Relaxed point defects in ZrSeO (P213)

Each is one defect in a periodic cell, named by the atoms that it adds and removes. Nearby atoms may have rearranged, and its site needn't be the most stable one. Unless it was free, the lattice is the bulk crystal's, which may come from another functional.

N in place of one O atom (NO15Se16Zr16, atomic moments summing to 0.7 μB), relaxed in r2SCAN:
48
Lattice="5.8457 -5.8457 -5.8457 5.8457 5.8457 -5.8457 5.8457 -5.8457 5.8457" pbc="T T T"
O 9.643 -2.045 -7.915
Se 10.756 0.925 -7.859
Se 12.608 -1.994 -6.789
O 7.898 -4.96 -6.726
O 13.738 -4.956 -6.727
O 7.886 0.885 -6.747
Zr 9.234 -3.367 -6.318
Zr 9.222 2.46 -6.307
Zr 6.315 -5.371 -5.398
Zr 12.141 -5.385 -5.42
Zr 6.302 0.452 -5.413
O 4.991 -3.789 -4.973
O 10.805 -3.816 -4.997
Se 9.687 -0.929 -4.952
O 4.992 2.044 -4.971
Se 13.69 -3.846 -3.868
Se 7.852 2.01 -3.875
O 6.72 -6.7 -3.812
O 12.556 -6.721 -3.826
Se 7.877 -3.802 -3.835
O 6.701 -0.878 -3.834
Zr 11.234 -2.464 -3.401
Zr 5.379 -2.449 -3.376
Zr 5.397 3.381 -3.391
Zr 8.317 -6.305 -2.475
Zr 14.148 -6.298 -2.496
Zr 8.3 -0.442 -2.486
O 9.637 -7.902 -2.054
O 3.772 -2.043 -2.053
Se 10.764 -4.948 -2.007
N 9.672 -2.01 -2.017
Se 4.915 0.92 -2.015
Se 12.613 -7.836 -0.951
O 7.874 -4.98 -0.904
Se 6.745 -1.987 -0.946
Se 12.59 -1.97 -0.936
Zr 9.226 -9.226 -0.452
Zr 9.231 -3.397 -0.454
Zr 6.299 -5.391 0.429
Se 9.681 -6.776 0.915
O 4.97 -3.804 0.866
Se 3.833 -0.942 0.907
Se 9.701 -0.922 0.913
O 6.718 -6.704 2.029
Se 7.837 -3.837 1.98
Zr 5.383 -2.466 2.457
Zr 8.3 -6.289 3.357
Se 4.925 -4.924 3.853

N in place of one O atom (NO35Se36Zr36, charge -1), relaxed in r2SCAN:
108
Lattice="0 -5.8457 -11.6914 -11.6914 0 5.8457 -5.8457 11.6914 0" pbc="T T T"
O -0.886 -3.805 -10.819
Se -3.854 -3.847 -9.698
Se -3.856 1.993 -9.697
O -4.972 -0.878 -9.644
O -4.973 4.961 -9.645
Zr -6.307 -2.468 -9.226
Zr -6.309 3.378 -9.223
Zr -9.225 -0.454 -8.32
Zr -3.381 -0.457 -8.314
Zr -9.226 5.392 -8.312
O -7.892 -2.045 -7.898
O -2.056 -2.045 -7.89
O -7.893 3.801 -7.886
Se -6.774 -4.915 -7.844
Se -6.776 0.932 -7.84
Se -6.785 6.774 -7.844
Se -10.769 -2 -6.787
Se -4.923 -1.998 -6.773
Se -10.765 3.849 -6.774
Se -4.92 3.839 -6.776
O -9.647 -4.976 -6.729
O -9.655 0.878 -6.732
O -3.8 0.871 -6.722
O -9.654 6.725 -6.725
Zr -8.317 -3.38 -6.3
Zr -2.473 -3.381 -6.296
Zr -14.158 2.461 -6.3
Zr -8.322 2.463 -6.295
Zr -11.242 -5.397 -5.397
Zr -11.233 0.44 -5.383
Zr -5.396 0.449 -5.38
Zr -11.252 6.31 -5.388
Zr -5.383 6.305 -5.407
O -6.751 -3.821 -4.972
Se -7.839 -0.925 -4.951
O -12.57 2.035 -4.965
O -6.727 2.045 -4.964
O -6.727 7.881 -4.966
Se -13.695 -0.93 -4.922
Se -1.995 -0.93 -4.92
Se -13.69 4.904 -4.921
Se -7.842 4.918 -4.925
Se -9.716 -3.866 -3.866
Se -9.7 1.997 -3.858
Se -3.852 2.005 -3.852
Se -9.699 7.839 -3.856
O -10.82 -0.904 -3.818
O -4.971 -0.854 -3.789
O -10.813 4.965 -3.806
O -4.968 4.971 -3.805
Zr -12.152 -2.466 -3.379
Zr -12.145 3.375 -3.381
Zr -6.308 3.385 -3.378
Zr -6.297 9.221 -3.385
Zr -6.346 -2.464 -3.336
Zr -9.179 -0.497 -2.471
Zr -3.38 -0.454 -2.478
Zr -15.069 5.388 -2.469
Zr -9.227 5.397 -2.479
Zr -3.38 5.396 -2.48
N -7.884 -2.038 -2.038
Se -12.617 0.924 -1.997
Se -6.762 0.951 -1.988
O -13.738 3.788 -2.045
O -7.895 3.809 -2.046
Se -12.616 6.745 -1.992
Se -6.773 6.774 -1.996
O -7.882 9.649 -2.049
Se -10.793 -1.995 -0.926
O -9.638 0.872 -0.86
O -3.797 0.882 -0.879
Se -10.762 3.849 -0.933
Se -4.918 3.853 -0.932
O -15.509 6.715 -0.904
O -9.644 6.726 -0.883
O -3.801 6.72 -0.878
Se -10.743 9.704 -0.917
Zr -14.16 2.46 -0.455
Zr -8.323 2.462 -0.459
Zr -2.469 2.469 -0.46
Zr -8.313 8.317 -0.461
Zr -14.158 8.354 -0.499
Zr -11.227 0.45 0.447
Zr -11.243 6.312 0.447
Zr -5.39 0.458 0.454
Zr -5.393 6.3 0.452
Se -7.831 -0.917 0.943
O -12.567 2.043 0.873
O -6.725 2.048 0.879
Se -13.689 4.921 0.919
Se -7.844 4.918 0.923
O -12.547 7.897 0.875
O -6.723 7.889 0.876
Se -7.843 10.762 0.925
O -10.809 -0.878 2.049
Se -9.702 1.999 1.999
O -10.816 4.973 2.042
Se -15.548 7.84 1.993
Se -9.688 7.842 1.992
O -10.809 10.816 2.049
Zr -12.151 3.383 2.459
Zr -12.147 9.219 2.461
Zr -9.216 -0.46 3.374
Se -12.621 0.933 3.844
O -13.737 3.806 3.797
O -13.733 9.641 3.806
Se -12.621 6.771 3.852
Se -16.606 9.688 4.915

N in place of one O atom (NO35Se36Zr36, charge +1), relaxed in r2SCAN:
108
Lattice="0 -5.8457 -11.6914 -11.6914 0 5.8457 -5.8457 11.6914 0" pbc="T T T"
Se -3.827 -3.848 -9.706
Se -3.851 2.042 -9.7
O -4.959 -0.856 -9.648
Zr -6.279 -2.458 -9.25
Zr -6.277 3.429 -9.225
Zr -9.201 -0.431 -8.32
Zr -3.381 -0.426 -8.317
Zr -9.221 5.405 -8.322
Se -6.78 -4.915 -7.851
O -7.859 -2.021 -7.916
O -2.065 -2.022 -7.874
Se -6.757 0.968 -7.864
O -7.875 3.828 -7.903
Se -6.759 6.802 -7.825
Se -10.731 -1.978 -6.755
Se -4.913 -1.984 -6.785
Se -10.762 3.852 -6.79
Se -4.912 3.855 -6.784
O -9.64 0.903 -6.74
O -3.792 0.891 -6.724
O -9.638 6.727 -6.732
O -9.642 -4.926 -6.576
Zr -2.47 -3.371 -6.285
Zr -8.263 -3.306 -6.319
Zr -14.155 2.479 -6.297
Zr -8.304 2.483 -6.313
Zr -11.292 -5.436 -5.45
Zr -11.239 0.483 -5.417
Zr -5.386 0.472 -5.404
Zr -11.212 6.27 -5.398
Zr -5.418 6.291 -5.359
O -6.68 -3.815 -5.014
Se -7.819 -0.889 -4.973
O -12.575 2.053 -4.964
O -6.72 2.054 -4.972
O -12.426 -3.797 -4.924
Se -13.683 -0.934 -4.917
Se -2 -0.918 -4.899
Se -13.671 4.93 -4.899
Se -7.84 4.913 -4.913
O -6.737 7.89 -4.943
Se -9.697 2.011 -3.865
Se -9.688 7.828 -3.85
O -4.963 -0.869 -3.82
O -10.856 -0.833 -3.806
Se -3.851 2.001 -3.838
O -10.794 4.956 -3.793
O -4.972 4.955 -3.782
O -16.615 5.128 -3.8
Se -9.381 -3.533 -3.532
Zr -6.278 -2.49 -3.46
Zr -12.136 3.378 -3.367
Zr -6.299 3.364 -3.374
Zr -6.315 9.231 -3.366
Zr -12.161 -2.417 -3.306
Zr -3.401 -0.455 -2.477
Zr -9.306 -0.42 -2.486
Zr -9.212 5.375 -2.457
Zr -3.379 5.383 -2.451
N -8.256 -2.401 -2.403
Zr -14.999 5.386 -2.422
Se -12.613 0.936 -1.977
Se -6.804 0.857 -2.001
O -13.72 3.789 -2.017
O -7.877 3.778 -2.036
Se -12.585 6.73 -1.966
Se -6.773 6.775 -1.984
O -7.909 9.651 -2.027
Se -10.835 9.687 -0.962
Se -10.813 -1.972 -0.879
O -9.66 0.886 -0.852
O -3.792 0.876 -0.876
Se -10.75 3.838 -0.911
Se -4.907 3.835 -0.915
O -9.641 6.718 -0.877
O -3.798 6.73 -0.866
O -15.503 6.682 -0.826
Zr -14.148 2.464 -0.423
Zr -8.315 2.452 -0.447
Zr -2.442 2.469 -0.426
Zr -14.187 8.238 -0.416
Zr -8.326 8.307 -0.45
Zr -5.39 0.45 0.441
Zr -11.237 0.46 0.492
Zr -11.222 6.294 0.465
Zr -5.393 6.324 0.459
Se -7.856 -0.954 0.874
O -12.561 2.05 0.913
O -6.717 2.034 0.87
Se -7.83 4.923 0.916
O -12.564 7.874 0.894
O -6.719 7.926 0.881
Se -7.847 10.774 0.915
Se -13.68 4.916 0.951
Se -9.686 1.997 2.037
Se -15.562 7.834 2.023
Se -9.692 7.858 1.992
O -10.813 10.818 2.033
O -10.807 -0.869 2.089
O -10.798 4.972 2.063
Zr -12.131 3.392 2.495
Zr -12.152 9.229 2.453
Zr -9.217 -0.428 3.41
O -13.722 3.794 3.831
O -13.746 9.668 3.794
Se -12.624 0.922 3.86
Se -12.624 6.783 3.852
Se -16.615 9.704 4.926
